Relaxed crystal structures

LaIF2 (R-3m), relaxed in r2SCAN+D4:
{"group": "R-3m", "cell": {"a": 4.218, "c": 34.937}, "sites": [["La", "6c", 0, 0, 0.1163], ["I", "6c", 0, 0, 0.2824], ["F", "6c", 0, 0, 0.1855], ["F", "6c", 0, 0, 0.4548]]}

AsI2F3 (I-4), relaxed in r2SCAN+D4:
{"group": "I-4", "cell": {"a": 9.711, "c": 6.3}, "sites": [["As", "2a", 0, 0, 0], ["As", "2c", 0, 0.5, 0.25], ["I", "8g", 0.1992, 0.0464, 0.2395], ["F", "4f", 0, 0.5, 0.5268], ["F", "8g", 0.0673, 0.6662, 0.2556]]}

TiI2F2 (I4/mmm), relaxed in r2SCAN+D4:
{"group": "I4/mmm", "cell": {"a": 3.905, "c": 16.94}, "sites": [["Ti", "2a", 0, 0, 0], ["F", "4c", 0, 0.5, 0], ["I", "4e", 0, 0, 0.1558]]}

TiIF3 (P4/nmm), relaxed in r2SCAN+D4:
{"group": "P4/nmm", "origin": 1, "cell": {"a": 3.888, "c": 12.546}, "sites": [["Ti", "2c", 0, 0.5, 0.158], ["F", "2c", 0, 0.5, 0.0162], ["F", "4f", 0, 0, 0.1579], ["I", "2c", 0, 0.5, 0.3689]]}

TiIF3 (Cmcm), relaxed in r2SCAN+D4:
{"group": "Cmcm", "cell": {"a": 3.885, "b": 14.617, "c": 7.748}, "sites": [["Ti", "4c", 0, 0.0038, 0.25], ["F", "4a", 0, 0, 0], ["F", "4c", 0, 0.5007, 0.25], ["F", "4c", 0, 0.8818, 0.25], ["I", "4c", 0, 0.1833, 0.25]]}

TiI2F2 (R3), relaxed in r2SCAN+D4:
{"group": "R3", "cell": {"a": 19.255, "c": 3.886}, "sites": [["Ti", "9b", 0.1327, 0.0446, 0], ["F", "9b", 0.0579, 0.0865, 0.0007], ["F", "9b", 0.1227, 0.0414, 0.5004], ["I", "9b", 0.2546, 0.1892, -0.0032], ["I", "9b", 0.205, 0.9618, 1.005]]}

NbI3F2 (P21/m), relaxed in r2SCAN+D4:
{"group": "P2_1/m", "cell": {"a": 9.503, "b": 4.068, "c": 9.84, "beta": 91.53}, "sites": [["Nb", "2e", 0.2568, 0.25, 0.2077], ["I", "2e", 0.2766, 0.25, 0.4818], ["I", "2e", 0.5396, 0.25, 0.1859], ["I", "2e", 0.9724, 0.25, 0.2073], ["F", "2e", 0.2439, 0.25, 0.0166], ["F", "2e", 0.2565, 0.75, 0.2017]]}

TiI2F2 (Immm), no spin, relaxed in r2SCAN+D4:
{"group": "Immm", "cell": {"a": 13.84, "b": 20.404, "c": 3.887}, "sites": [["Ti", "8n", 0.1437, 0.0974, 0], ["F", "4e", 0.1367, 0, 0], ["F", "4g", 0, 0.0894, 0], ["F", "8n", 0.365, 0.4088, 0], ["I", "8n", 0.332, 0.0942, 0], ["I", "8n", 0.1319, 0.224, 0]]}

TiI2F2 (Immm), no spin, relaxed in r2SCAN+D4:
{"group": "Immm", "cell": {"a": 14.081, "b": 20.553, "c": 3.884}, "sites": [["Ti", "4e", 0.2026, 0, 0], ["Ti", "4g", 0, 0.1352, 0], ["F", "8n", 0.095, 0.0635, 0], ["F", "4f", 0.31, 0.5, 0], ["F", "4h", 0, 0.1265, 0.5], ["I", "8n", 0.3276, 0.0929, 0], ["I", "8n", 0.1338, 0.222, 0]]}

TiI2F2 (Immm), relaxed in r2SCAN+D4:
{"group": "Immm", "cell": {"a": 13.839, "b": 20.402, "c": 3.887}, "sites": [["Ti", "8n", 0.1437, 0.0974, 0], ["F", "4e", 0.1367, 0, 0], ["F", "4g", 0, 0.0895, 0], ["F", "8n", 0.365, 0.4088, 0], ["I", "8n", 0.332, 0.0942, 0], ["I", "8n", 0.1319, 0.224, 0]]}
